Relaxed structures from a DFT study of the reaction Si-O + HBr → Si-Br + H-O of one molecule with one Si-O bond in amorphous SiO2

They can include metastable forms, forms that only their symmetry keeps from distorting, and reference structures, such as a clean host or a free molecule. Many lattices were held, and may come from another functional. Learned potentials proposed many of the starting structures, and made any amorphous part.

A cell of the film with the gas or its products, at a minimum along the reaction's path (1 Br, 1 H, 72 O and 36 Si atoms), relaxed in r2SCAN+rVV10:
110
Lattice="11.5768 0.2785 -0.1733 0.2785 11.6497 -0.3982 -0.1733 -0.3982 12.0152" pbc="T T T"
O 2.855 7.273 -0.083
O 5.146 8.75 -0.089
O 3.541 0.089 -0.028
Si 1.248 6.994 0.009
Si 5.259 3.193 0.12
O 0.324 8.334 0.115
Si 11.221 0.381 0.235
Si 0.318 3.076 0.592
Si 3.83 8.299 0.739
Br 7.713 11.036 0.678
O 2.914 9.651 0.803
O 10.951 10.899 0.842
O 11.559 1.832 0.852
O 4.268 4.233 0.885
H 6.863 0.697 0.96
O 9.431 8.567 0.976
Si 10.904 9.299 1.034
O 1.812 3.38 1.108
O 10.858 4.368 1.102
O 5.739 2.116 1.268
O 1.047 6.292 1.435
Si 3.098 3.826 1.951
O 7.1 7.526 1.992
O 9.346 6.182 2.126
O 4.402 7.677 2.129
Si 8.707 7.659 2.141
Si 10.426 5.05 2.488
O 11.329 9.136 2.595
Si 5.09 1.834 2.77
O 3.657 2.58 2.817
Si 5.818 7.892 2.934
O 2.732 5.03 2.964
Si 1.454 6.027 2.964
O 4.817 0.288 3.164
O 5.935 9.466 3.241
O 9.795 3.887 3.372
O 0.101 5.341 3.539
O 9.034 8.351 3.585
O 6.136 2.542 3.767
O 1.813 7.365 3.781
Si 10.377 9.196 3.916
Si 5.444 10.83 3.913
O 5.884 7.002 4.292
O 9.935 10.691 4.303
O 9.383 1.671 4.565
Si 9.462 3.274 4.796
O 6.636 11.477 4.767
O 4.258 10.439 4.937
Si 6.465 3.307 5.146
O 11.268 8.507 5.072
O 7.988 3.831 5.178
Si 1.277 7.905 5.217
O 5.483 4.576 5.322
Si 9.568 0.4 5.54
O 2.06 9.249 5.622
Si 5.631 6.16 5.66
O 10.546 3.69 5.948
O 1.563 6.691 6.235
Si 3.234 10.211 6.158
O 6.31 2.225 6.341
O 4.246 6.712 6.292
O 10.917 0.625 6.398
Si 6.737 0.67 6.473
O 8.332 0.418 6.608
O 6.836 6.283 6.749
O 2.397 0.024 6.934
Si 2.878 6.368 7.102
Si 10.269 3.926 7.548
O 2.866 4.816 7.465
O 9.051 4.956 7.548
O 3.832 9.559 7.528
O 5.937 0.14 7.768
Si 10.88 1.126 7.939
O 3.21 2.332 7.944
Si 7.855 5.923 7.963
O 9.927 2.438 8.135
Si 2.336 1.002 8.204
O 2.767 7.301 8.42
O 7.144 9.568 8.421
O 10.626 11.498 8.363
O 0.788 1.331 8.517
O 11.463 4.532 8.471
O 8.525 7.314 8.459
Si 3.284 3.791 8.628
Si 6.751 11.106 8.724
Si 3.605 8.619 8.839
O 4.748 4.161 9.179
O 7.145 5.116 9.179
O 5.055 8.1 9.314
Si 8.116 8.613 9.312
O 2.933 0.285 9.509
Si 9.553 11.177 9.523
O 7.829 0.19 9.618
O 9.386 9.555 9.71
O 2.225 3.889 9.842
O 5.622 11.236 9.861
Si 0.656 4.191 10.075
Si 5.918 4.719 10.139
O 2.84 9.311 10.087
O 7.296 8.079 10.615
Si 4.013 0.39 10.687
Si 5.741 7.651 10.706
O 0.562 5.632 10.836
O 5.517 6.067 10.926
O 4.304 1.936 11.012
O 0.071 2.995 11.014
O 9.856 0.254 11.216
O 6.221 3.614 11.312
O 1.08 10.765 11.324
Si 2.555 10.147 11.459

A cell of the film with the gas or its products, at a minimum along the reaction's path (1 Br, 1 H, 72 O and 36 Si atoms), relaxed in r2SCAN+rVV10:
110
Lattice="11.5768 0.2785 -0.1733 0.2785 11.6497 -0.3982 -0.1733 -0.3982 12.0152" pbc="T T T"
O 3.852 11.732 -0.431
O 2.884 7.297 -0.099
O 5.17 8.801 -0.067
Si 1.275 7.018 -0.005
Si 5.255 3.194 0.121
O 0.365 8.371 0.085
Si 11.2 0.4 0.231
Si 0.301 3.088 0.6
H 6.421 10.783 0.619
Si 3.845 8.317 0.745
O 2.928 9.668 0.816
O 10.868 10.896 0.787
Br 7.777 11.187 0.813
O 11.503 1.852 0.867
O 4.238 4.234 0.859
O 9.488 8.473 0.944
Si 10.908 9.29 0.999
O 1.797 3.359 1.129
O 10.864 4.417 1.088
O 5.715 2.126 1.261
O 1.069 6.336 1.428
Si 3.093 3.822 1.949
O 7.107 7.538 1.988
Si 8.718 7.646 2.134
O 4.416 7.683 2.128
O 9.303 6.148 2.187
Si 10.438 5.057 2.496
O 11.35 9.174 2.562
Si 5.099 1.842 2.755
O 3.663 2.592 2.829
Si 5.831 7.906 2.936
O 2.731 5.038 2.951
Si 1.469 6.053 2.955
O 4.806 0.295 3.162
O 5.943 9.488 3.216
O 9.883 3.847 3.367
O 0.107 5.387 3.529
O 9.053 8.381 3.553
O 6.141 2.542 3.765
O 1.841 7.384 3.779
Si 10.399 9.218 3.885
Si 5.449 10.844 3.911
O 5.893 7.031 4.304
O 9.959 10.711 4.279
O 9.365 1.681 4.58
Si 9.479 3.284 4.791
O 6.643 11.498 4.756
O 4.283 10.423 4.946
O 11.283 8.523 5.042
Si 6.49 3.325 5.125
O 8.006 3.876 5.121
Si 1.292 7.924 5.21
O 5.503 4.59 5.317
Si 9.579 0.404 5.537
O 2.064 9.273 5.622
Si 5.64 6.173 5.664
O 10.545 3.7 5.959
O 1.569 6.715 6.237
Si 3.247 10.221 6.162
O 6.375 2.249 6.334
O 4.25 6.714 6.297
O 10.934 0.642 6.383
Si 6.758 0.683 6.464
O 8.347 0.392 6.61
O 6.837 6.301 6.761
O 2.434 0.046 6.927
Si 2.88 6.376 7.105
O 2.855 4.823 7.466
O 3.825 9.565 7.54
Si 10.263 3.93 7.557
O 9.032 4.946 7.558
O 5.941 0.157 7.753
Si 10.902 1.134 7.927
O 3.241 2.345 7.962
Si 7.851 5.931 7.977
O 9.939 2.436 8.137
Si 2.361 1.015 8.204
O 10.65 11.497 8.339
O 2.772 7.303 8.43
O 7.156 9.575 8.398
O 0.809 1.343 8.502
O 11.448 4.548 8.483
O 8.532 7.317 8.476
Si 3.285 3.81 8.638
Si 6.761 11.114 8.703
Si 3.595 8.629 8.852
O 4.734 4.219 9.201
O 7.137 5.141 9.199
O 5.047 8.125 9.337
Si 8.125 8.632 9.306
O 2.941 0.283 9.51
Si 9.566 11.192 9.493
O 7.841 0.199 9.586
O 9.396 9.573 9.698
O 2.217 3.89 9.842
O 5.638 11.228 9.851
Si 0.652 4.199 10.081
O 2.817 9.318 10.098
Si 5.913 4.75 10.165
O 7.299 8.136 10.62
Si 4.033 0.395 10.678
Si 5.752 7.685 10.72
O 0.577 5.645 10.837
O 4.322 1.941 10.986
O 0.067 3.002 11.019
O 5.537 6.105 10.959
O 9.867 0.283 11.18
O 6.213 3.638 11.325
O 1.091 10.8 11.373
Si 2.559 10.162 11.472

A cell of the film after the reaction (1 Br, 1 H, 72 O and 36 Si atoms), relaxed in r2SCAN+rVV10:
110
Lattice="11.5768 0.2785 -0.1733 0.2785 11.6497 -0.3982 -0.1733 -0.3982 12.0152" pbc="T T T"
O 2.869 7.32 -0.134
O 5.168 8.789 -0.066
Si 1.293 6.936 0.021
Si 5.485 3.473 0.065
O 0.299 8.234 0.147
Si 11.129 0.38 0.325
Si 0.293 3.045 0.543
Si 3.83 8.319 0.727
O 4.258 4.278 0.775
O 11.402 1.862 0.91
O 2.914 9.669 0.862
O 10.843 10.836 0.862
O 1.83 3.246 0.976
O 10.899 4.426 1.025
O 9.386 8.512 0.993
Si 10.867 9.224 1.036
H 7.3 2.652 1.147
O 6.511 3.191 1.278
O 1.227 6.213 1.45
Br 6.339 0.238 1.69
Si 3.159 3.637 1.79
O 7.073 7.491 2.033
O 4.373 7.642 2.096
O 9.336 6.129 2.183
Si 8.681 7.606 2.17
O 3.781 2.254 2.376
Si 10.442 4.992 2.459
O 11.341 9.043 2.582
O 2.741 4.708 2.95
Si 5.761 7.841 2.939
Si 4.967 1.387 3.034
Si 1.55 5.826 2.973
O 9.863 3.748 3.277
O 5.852 9.408 3.315
O 0.134 5.241 3.506
O 9.021 8.321 3.599
O 4.285 0.16 3.866
O 5.856 2.393 3.919
O 1.924 7.109 3.875
Si 10.396 9.116 3.913
O 5.741 6.896 4.249
Si 5.378 10.625 4.245
O 10.015 10.619 4.324
O 9.404 1.581 4.583
Si 9.458 3.196 4.717
O 6.676 11.369 4.841
O 7.956 3.754 4.966
O 11.292 8.368 5.022
Si 6.442 3.229 5.162
Si 1.325 7.915 5.153
O 1.987 9.392 5.254
O 4.509 9.987 5.435
O 5.52 4.521 5.452
Si 9.631 0.322 5.568
Si 5.659 6.128 5.667
O 10.507 3.658 5.888
Si 3.098 10.1 6.192
O 10.987 0.559 6.415
O 6.48 2.18 6.393
O 1.687 7.047 6.443
Si 6.813 0.606 6.516
O 7.01 6.403 6.529
O 4.347 6.654 6.465
O 8.404 0.307 6.645
O 2.504 -0.002 6.885
Si 2.924 6.383 7.202
O 2.626 4.81 7.286
Si 10.28 3.891 7.498
O 9.042 4.901 7.504
O 3.165 9.372 7.619
O 3.188 2.353 7.723
O 5.958 0.144 7.806
Si 7.923 5.995 7.805
Si 10.98 1.081 7.952
O 10.023 2.395 8.104
Si 2.458 0.986 8.155
O 7.234 9.565 8.323
Si 3.173 3.803 8.415
O 11.445 4.533 8.438
O 8.64 7.329 8.39
O 10.722 11.485 8.424
O 0.903 1.224 8.539
O 2.919 7.023 8.697
Si 6.808 11.076 8.724
O 4.639 4.288 8.853
O 7.021 5.303 8.932
Si 3.372 8.555 8.979
Si 8.171 8.608 9.243
O 4.944 8.532 9.332
O 3.213 0.449 9.468
Si 9.595 11.161 9.525
O 7.888 0.177 9.582
O 2.21 3.794 9.716
O 9.421 9.54 9.715
Si 5.752 4.932 9.815
O 5.749 11.156 9.927
Si 0.659 4.138 10.034
O 2.552 9.222 10.192
O 7.256 8.123 10.506
O 5.287 6.269 10.571
Si 5.668 7.833 10.599
Si 4.182 0.384 10.755
O 0.622 5.551 10.853
O 0.044 2.934 10.954
O 6.134 3.888 10.965
O 9.79 0.223 11.269
O 4.657 1.811 11.303
Si 2.483 10.153 11.524
O 1.039 10.836 11.48
O 3.628 11.286 11.51

A cell of the film with the gas or its products, at a minimum along the reaction's path (1 Br, 1 H, 72 O and 36 Si atoms), relaxed in r2SCAN+rVV10:
110
Lattice="11.7281 0.0129 -0.0083 0.0129 11.4017 0.174 -0.0083 0.174 11.5722" pbc="T T T"
Si 3.377 1.812 0.241
Si 11.445 8.76 0.217
O 2.441 0.505 0.281
Si 2.336 10.294 0.257
O 3.618 5.26 0.418
Si 5.225 5.357 0.519
O 0.771 9.934 0.494
O 8.775 6.418 0.843
O 7.804 11.125 0.94
O 11.344 3.258 1.029
O 3.192 9.453 1.361
O 10.852 8.007 1.538
O 5.831 9.397 1.564
O 3.833 2.432 1.676
Si 9.351 7.472 1.931
Si 7.315 9.945 1.934
O 8.349 8.723 2.035
O 5.471 5.606 2.103
Si 4.45 9.824 2.311
Si 0.059 3.65 2.531
O 4.381 11.409 2.478
Si 4.497 1.497 2.826
O 1.596 3.243 2.773
O 11.634 5.253 2.888
O 6.078 1.751 3.071
O 8.698 1.349 3.323
O 9.469 6.669 3.334
O 7.162 10.645 3.389
O 10.818 2.828 3.488
Si 4.915 5.525 3.635
Si 7.235 0.775 3.69
O 3.819 4.355 3.796
O 4.408 9.282 3.819
H 0.757 9.547 3.884
Br 0.398 10.929 3.931
Si 2.69 3.213 3.972
Si 10.797 6.038 4.034
O 3.545 1.823 4.097
Si 9.417 2.529 4.176
O 8.329 3.74 4.189
O 4.164 6.818 4.239
O 6.252 5.367 4.523
O 11.494 7.302 4.803
Si 4.091 8.236 4.994
O 10.493 4.97 5.229
O 7.042 0.769 5.287
O 1.802 3.346 5.314
Si 7.306 4.421 5.257
O 2.606 8.579 5.562
O 9.741 2.074 5.687
O 6.435 3.268 5.983
O 9.58 8.797 5.987
Si 10.906 7.887 6.217
O 5.088 8.33 6.273
O 8.171 5.241 6.364
Si 6.676 1.762 6.501
Si 9.764 5.25 6.669
Si 2.064 3.668 6.861
O 2.259 5.279 6.941
O 9.349 11.113 6.916
Si 9.38 1.27 7.041
O 0.387 8.647 6.963
Si 1.996 8.785 7.05
O 10.33 6.68 7.138
O 7.18 9.549 7.145
Si 8.797 9.633 7.134
O 5.334 1.205 7.154
O 3.398 2.956 7.374
O 7.915 1.757 7.546
Si 5.793 8.849 7.639
O 2.376 10.195 7.74
O 0.853 3.205 7.811
O 10.116 4.166 7.795
O 2.688 7.643 8.002
O 10.511 1.604 8.137
Si 4.368 1.984 8.182
Si 2.225 6.131 8.305
Si 11.117 3.073 8.443
O 4.86 9.886 8.484
O 9.284 9.109 8.594
O 6.123 7.613 8.659
O 0.699 6.2 8.834
O 3.538 0.782 8.883
Si 3.443 10.568 8.916
O 5.303 2.917 9.14
O 3.07 5.353 9.45
O 11.178 3.241 10.04
O 7.871 6.089 9.991
O 8.462 11.179 10.045
Si 6.801 7.315 10.104
Si 8.85 9.598 10.068
O 10.412 6.142 10.439
Si 0.245 6.386 10.366
O 2.886 10.061 10.356
O 7.592 8.681 10.567
O 7.3 2.013 10.708
Si 5.864 2.724 10.655
Si 2.606 4.797 10.918
O 0.538 7.885 10.874
O 2.663 3.177 10.963
O 10.116 9.47 11.045
Si 8.305 0.822 11.114
Si 9.011 5.715 11.078
O 4.834 1.607 11.232
O 1.125 5.348 11.249
O 5.744 6.811 11.231
Si 10.321 3.07 11.404
O 9.088 4.14 11.418
O 9.697 1.573 11.5
O 5.853 4.142 11.472

A cell of the film after the reaction (1 Br, 1 H, 72 O and 36 Si atoms), relaxed in r2SCAN+rVV10:
110
Lattice="11.7281 0.0129 -0.0083 0.0129 11.4017 0.174 -0.0083 0.174 11.5722" pbc="T T T"
O 5.724 4.04 0.059
Si 11.381 8.867 0.158
Si 3.27 1.902 0.33
Si 2.287 10.39 0.317
O 2.341 0.592 0.415
O 3.47 5.354 0.53
O 0.733 9.985 0.534
Si 5.079 5.452 0.619
O 11.556 2.807 0.744
O 8.735 6.394 1.007
O 7.775 11.135 1.058
O 10.837 8.007 1.421
O 3.158 9.501 1.372
O 5.792 9.397 1.644
O 3.795 2.445 1.769
Si 9.388 7.508 1.99
Si 7.278 9.934 2.04
Si 0.021 3.36 2.246
O 11.204 4.899 2.229
O 5.35 5.773 2.179
O 8.35 8.732 2.161
Si 4.394 9.808 2.378
O 4.299 11.387 2.615
O 1.539 3.32 2.792
Si 4.401 1.488 2.933
O 8.593 1.245 3.235
O 5.974 1.726 3.23
O 10.82 2.492 3.203
O 9.788 6.782 3.39
H 0.954 7.375 3.438
O 7.046 10.602 3.506
Si 11.09 5.801 3.565
Si 4.925 5.54 3.734
Si 7.161 0.743 3.772
O 3.834 4.353 3.827
O 4.295 9.175 3.849
O 0.766 6.533 3.871
Si 9.45 2.385 4.003
Si 2.63 3.283 3.998
O 8.444 3.669 4.032
O 3.403 1.843 4.158
Br 11.388 9.494 4.235
O 6.358 5.311 4.445
O 4.225 6.758 4.528
O 10.821 4.777 4.804
Si 7.519 4.449 5.125
Si 4.057 8.235 5.137
O 7.131 0.814 5.379
O 1.804 3.489 5.369
O 9.807 1.934 5.508
O 2.57 8.577 5.706
O 6.724 3.374 6.041
O 8.53 5.364 6.015
Si 10.891 8.335 6.079
Si 10.146 5.304 6.187
O 10.859 6.746 6.318
O 9.328 8.705 6.258
O 5.063 8.462 6.397
Si 6.873 1.866 6.579
Si 2.216 3.811 6.885
Si 9.559 1.274 6.957
O 2.35 5.426 6.999
O 0.317 8.851 7.1
O 9.461 11.086 7.066
Si 1.939 8.899 7.168
O 5.544 1.364 7.299
O 3.607 3.115 7.264
Si 8.698 9.704 7.341
O 7.091 9.763 7.324
O 10.475 4.329 7.422
O 8.158 1.832 7.566
Si 5.748 8.965 7.78
O 2.373 10.333 7.772
O 10.786 1.712 7.891
O 1.121 3.302 7.956
Si 4.462 2.139 8.201
O 2.56 7.773 8.181
Si 11.277 3.205 8.268
Si 2.145 6.228 8.378
O 4.809 9.982 8.627
O 3.55 0.952 8.824
O 0.579 6.214 8.818
O 6.139 7.719 8.772
O 9.15 9.114 8.778
Si 3.41 10.736 8.958
O 5.287 3.078 9.248
O 2.962 5.452 9.55
O 10.997 3.374 9.837
O 8.16 11.174 10.118
O 7.749 6.045 10.198
Si 6.735 7.328 10.239
Si 8.708 9.647 10.227
Si 0.112 6.481 10.34
O 2.82 10.27 10.393
O 10.276 6.264 10.466
O 0.406 8.028 10.718
Si 5.756 2.82 10.782
O 7.555 8.644 10.794
O 7.173 2.08 10.908
Si 2.471 4.904 11.008
O 2.542 3.284 11.093
O 10.032 9.705 11.135
Si 8.161 0.837 11.18
Si 8.971 5.714 11.222
O 9.618 1.537 11.313
O 4.691 1.686 11.253
Si 10.324 2.995 11.254
O 0.98 5.474 11.277
O 5.583 6.874 11.283
O 9.197 4.145 11.556

A cell of the film with the gas or its products, at a minimum along the reaction's path (1 Br, 1 H, 72 O and 36 Si atoms), relaxed in r2SCAN+rVV10:
110
Lattice="11.5768 0.2785 -0.1733 0.2785 11.6497 -0.3982 -0.1733 -0.3982 12.0152" pbc="T T T"
O 3.823 11.702 -0.429
O 2.851 7.273 -0.106
O 5.137 8.78 -0.067
Si 1.24 7 -0.012
Si 5.215 3.167 0.122
O 0.333 8.355 0.074
Si 11.163 0.378 0.222
Si 0.262 3.07 0.586
H 6.37 10.694 0.558
Si 3.811 8.29 0.743
O 2.894 9.641 0.819
O 10.826 10.875 0.778
Br 7.709 11.144 0.77
O 11.462 1.834 0.853
O 4.206 4.215 0.862
O 9.459 8.447 0.942
Si 10.876 9.269 0.992
O 1.762 3.342 1.102
O 10.836 4.406 1.08
O 5.671 2.096 1.259
O 1.034 6.327 1.425
Si 3.05 3.8 1.94
O 7.076 7.523 1.987
Si 8.687 7.623 2.133
O 4.383 7.654 2.124
O 9.259 6.119 2.187
Si 10.403 5.036 2.49
O 11.326 9.155 2.552
Si 5.048 1.814 2.75
O 3.61 2.564 2.817
O 2.685 5.013 2.945
Si 5.797 7.882 2.934
Si 1.431 6.037 2.953
O 4.756 0.268 3.161
O 5.905 9.465 3.216
O 9.867 3.812 3.353
O 11.641 5.658 3.352
O 9.031 8.358 3.549
O 6.084 2.518 3.763
O 1.811 7.363 3.782
Si 10.374 9.203 3.875
Si 5.413 10.822 3.909
O 5.857 7.004 4.299
O 9.929 10.698 4.256
O 9.302 1.666 4.585
O 6.61 11.487 4.742
Si 9.434 3.269 4.778
O 11.257 8.52 5.039
O 4.259 10.398 4.957
Si 6.453 3.308 5.112
O 7.962 3.88 5.079
Si 1.262 7.902 5.213
O 5.457 4.564 5.316
Si 9.541 0.382 5.527
O 2.047 9.237 5.641
Si 5.592 6.148 5.658
O 10.495 3.688 5.949
O 1.52 6.682 6.234
Si 3.227 10.193 6.174
O 6.373 2.234 6.326
O 4.199 6.691 6.282
O 10.899 0.627 6.366
Si 6.732 0.662 6.454
O 8.316 0.347 6.606
O 6.782 6.277 6.762
O 2.408 0.017 6.935
Si 2.835 6.35 7.1
Si 10.213 3.913 7.548
O 2.819 4.797 7.464
O 8.973 4.917 7.55
O 3.809 9.543 7.554
O 5.905 0.141 7.74
Si 10.867 1.118 7.911
O 3.216 2.319 7.971
Si 7.799 5.909 7.974
O 9.898 2.416 8.124
Si 2.326 0.994 8.206
O 10.619 11.479 8.324
O 2.73 7.282 8.42
O 7.104 9.555 8.397
O 0.772 1.334 8.483
O 11.394 4.538 8.476
O 8.483 7.295 8.467
Si 3.245 3.789 8.642
Si 6.722 11.099 8.692
Si 3.564 8.597 8.856
O 4.684 4.211 9.219
O 7.09 5.123 9.201
O 5.009 8.071 9.342
Si 8.082 8.612 9.297
O 2.884 0.263 9.522
Si 9.532 11.17 9.475
O 7.807 0.178 9.571
O 9.358 9.551 9.676
O 2.165 3.865 9.833
O 5.597 11.222 9.837
Si 0.602 4.182 10.072
O 2.789 9.288 10.102
Si 5.875 4.727 10.177
O 7.266 8.116 10.618
Si 3.989 0.376 10.678
Si 5.723 7.654 10.727
O 0.538 5.626 10.833
O 4.269 1.923 10.99
O 0.014 2.984 11.006
O 5.519 6.077 10.991
O 9.835 0.255 11.164
O 6.177 3.602 11.323
O 1.06 10.777 11.375
Si 2.527 10.135 11.474

A cell of the film after the reaction (1 Br, 1 H, 72 O and 36 Si atoms), relaxed in r2SCAN+rVV10:
110
Lattice="11.5768 0.2785 -0.1733 0.2785 11.6497 -0.3982 -0.1733 -0.3982 12.0152" pbc="T T T"
O 2.896 7.345 -0.088
O 5.19 8.769 -0.074
Si 5.29 3.513 -0.05
Si 1.326 6.929 0.024
O 0.312 8.214 0.092
Si 11.077 0.373 0.317
Si 0.343 2.98 0.666
O 4.066 4.333 0.665
Si 3.865 8.341 0.749
O 10.778 10.789 0.788
O 9.38 8.457 0.926
O 2.972 9.722 0.89
O 11.328 1.825 0.971
Si 10.851 9.184 0.966
O 6.262 3.019 1.143
O 10.96 4.406 1.078
O 1.832 3.054 1.282
O 1.233 6.211 1.451
Br 6.263 0.128 1.859
Si 3.183 3.68 1.881
O 7.085 7.437 2.01
Si 8.693 7.576 2.132
O 4.409 7.716 2.14
O 9.36 6.11 2.166
Si 5.696 2.173 2.405
O 4.097 2.49 2.521
Si 10.479 5.003 2.49
O 11.349 8.999 2.503
H 3.586 10.664 2.523
O 2.782 4.802 2.992
Si 1.562 5.882 2.986
Si 5.822 7.81 2.969
O 3.918 11.059 3.343
O 9.899 3.799 3.358
O 6.012 9.335 3.445
O 0.156 5.292 3.535
O 9.034 8.319 3.544
O 6.416 2.653 3.741
O 1.927 7.189 3.848
Si 10.404 9.136 3.827
O 10.025 10.67 4.112
Si 5.139 10.458 4.205
O 5.781 6.836 4.25
O 9.359 1.665 4.613
Si 9.551 3.261 4.814
O 11.28 8.432 4.982
O 5.822 0.017 5.063
Si 1.312 7.957 5.141
Si 6.625 3.344 5.177
O 8.129 3.927 5.233
O 1.966 9.428 5.246
O 5.566 4.526 5.448
Si 9.505 0.296 5.45
O 4.548 9.768 5.56
Si 5.68 6.126 5.695
O 10.659 3.649 5.956
Si 3.099 10.072 6.197
O 8.144 0.107 6.323
Si 6.597 0.614 6.334
O 6.489 2.219 6.317
O 10.806 0.472 6.389
O 1.687 7.055 6.408
O 4.351 6.647 6.466
O 7.02 6.385 6.583
O 2.601 0.007 6.77
Si 2.915 6.392 7.189
O 2.616 4.821 7.296
Si 10.351 3.881 7.555
O 9.186 4.977 7.553
O 5.883 0.154 7.707
O 3.22 2.351 7.687
O 2.986 9.429 7.665
Si 7.986 5.994 7.829
Si 10.939 1.057 7.886
Si 2.458 0.98 8.042
O 9.99 2.375 8.093
O 0.885 1.222 8.342
O 7.203 9.608 8.275
Si 3.224 3.798 8.38
O 8.635 7.371 8.389
O 10.756 11.482 8.425
O 11.519 4.429 8.538
Si 6.8 11.141 8.623
O 4.713 4.287 8.748
O 2.907 7.043 8.681
O 7.129 5.242 8.963
Si 3.287 8.589 8.989
Si 8.14 8.662 9.204
O 4.862 8.664 9.336
O 7.907 0.226 9.436
O 3.124 0.385 9.381
Si 9.582 11.2 9.486
O 2.323 3.773 9.727
O 9.383 9.588 9.694
Si 5.776 4.958 9.753
O 5.767 11.288 9.849
Si 0.776 4.074 10.104
O 2.462 9.179 10.242
O 5.263 6.336 10.39
Si 5.631 7.893 10.533
O 7.214 8.185 10.457
Si 4.125 0.407 10.642
O 0.711 5.511 10.87
O 6.043 3.972 10.989
O 4.461 1.899 11.127
O 0.246 2.873 11.077
O 9.772 0.256 11.235
O 3.642 11.273 11.428
Si 2.47 10.172 11.524
O 1.036 10.87 11.536

A cell of the film with the gas or its products, at a minimum along the reaction's path (1 Br, 1 H, 72 O and 36 Si atoms), relaxed in r2SCAN+rVV10:
110
Lattice="11.5768 0.2785 -0.1733 0.2785 11.6497 -0.3982 -0.1733 -0.3982 12.0152" pbc="T T T"
O 2.856 7.327 -0.105
O 5.157 8.8 -0.076
O 3.532 0.123 -0.045
Si 1.247 7.043 -0.011
Si 5.307 3.178 0.092
O 0.303 8.372 0.098
Si 11.166 0.419 0.216
Si 0.291 3.117 0.546
Si 3.828 8.343 0.733
O 11.47 1.891 0.794
O 4.285 4.211 0.84
O 2.912 9.691 0.8
O 10.825 10.933 0.785
O 9.391 8.602 0.963
Si 10.861 9.335 1
O 1.804 3.362 1.058
O 10.87 4.438 1.066
O 5.785 2.101 1.228
O 1.067 6.329 1.412
Si 3.099 3.814 1.885
O 7.096 7.517 1.996
O 9.361 6.22 2.133
O 4.396 7.71 2.123
Si 8.701 7.686 2.137
Si 10.441 5.081 2.47
O 11.323 9.183 2.553
Si 5.133 1.836 2.709
O 3.656 2.54 2.739
O 2.739 5.012 2.909
Si 1.477 6.037 2.935
Si 5.816 7.915 2.925
O 4.859 0.296 3.134
O 5.975 9.496 3.194
H 2.286 1.244 3.254
O 9.821 3.896 3.332
O 0.124 5.36 3.517
O 9.038 8.394 3.573
Br 1.284 0.3 3.667
O 6.115 2.591 3.735
O 1.844 7.366 3.763
Si 10.389 9.235 3.888
Si 5.475 10.845 3.895
O 5.864 7.048 4.296
O 9.952 10.732 4.274
O 9.344 1.707 4.559
O 6.673 11.51 4.73
Si 9.458 3.311 4.762
O 4.325 10.428 4.946
O 11.295 8.546 5.03
Si 6.468 3.349 5.112
O 7.985 3.893 5.117
Si 1.302 7.931 5.189
O 5.48 4.61 5.313
Si 9.572 0.435 5.523
O 2.094 9.27 5.594
Si 5.623 6.194 5.658
O 10.542 3.728 5.915
Si 3.264 10.231 6.143
O 1.564 6.726 6.226
O 6.345 2.258 6.304
O 4.242 6.741 6.301
Si 6.753 0.699 6.446
O 10.925 0.667 6.368
O 8.344 0.429 6.604
O 6.831 6.318 6.742
O 2.453 0.055 6.915
Si 2.871 6.398 7.104
Si 10.274 3.968 7.515
O 2.862 4.844 7.461
O 9.044 4.983 7.518
O 3.827 9.577 7.53
O 5.923 0.168 7.726
Si 10.902 1.169 7.907
O 3.245 2.366 7.95
Si 7.85 5.944 7.951
O 9.949 2.48 8.109
Si 2.367 1.033 8.183
O 10.642 11.542 8.33
O 11.463 4.591 8.435
O 2.752 7.328 8.425
O 7.139 9.581 8.357
O 0.815 1.366 8.474
O 8.518 7.328 8.468
Si 3.288 3.829 8.632
Si 6.737 11.115 8.674
Si 3.586 8.648 8.846
O 4.734 4.233 9.206
O 7.146 5.13 9.163
O 5.033 8.126 9.329
Si 8.109 8.652 9.278
O 2.937 0.306 9.495
Si 9.548 11.213 9.464
O 7.814 0.206 9.562
O 9.384 9.592 9.654
O 2.214 3.918 9.831
O 5.621 11.21 9.831
Si 0.648 4.243 10.045
Si 5.933 4.76 10.149
O 2.812 9.348 10.087
O 7.288 8.19 10.607
Si 4.027 0.396 10.665
Si 5.749 7.705 10.713
O 0.565 5.683 10.811
O 5.578 6.117 10.946
O 4.361 1.936 10.963
O 0.043 3.049 10.972
O 9.817 0.282 11.173
O 6.25 3.642 11.302
O 1.053 10.801 11.357
Si 2.533 10.188 11.462
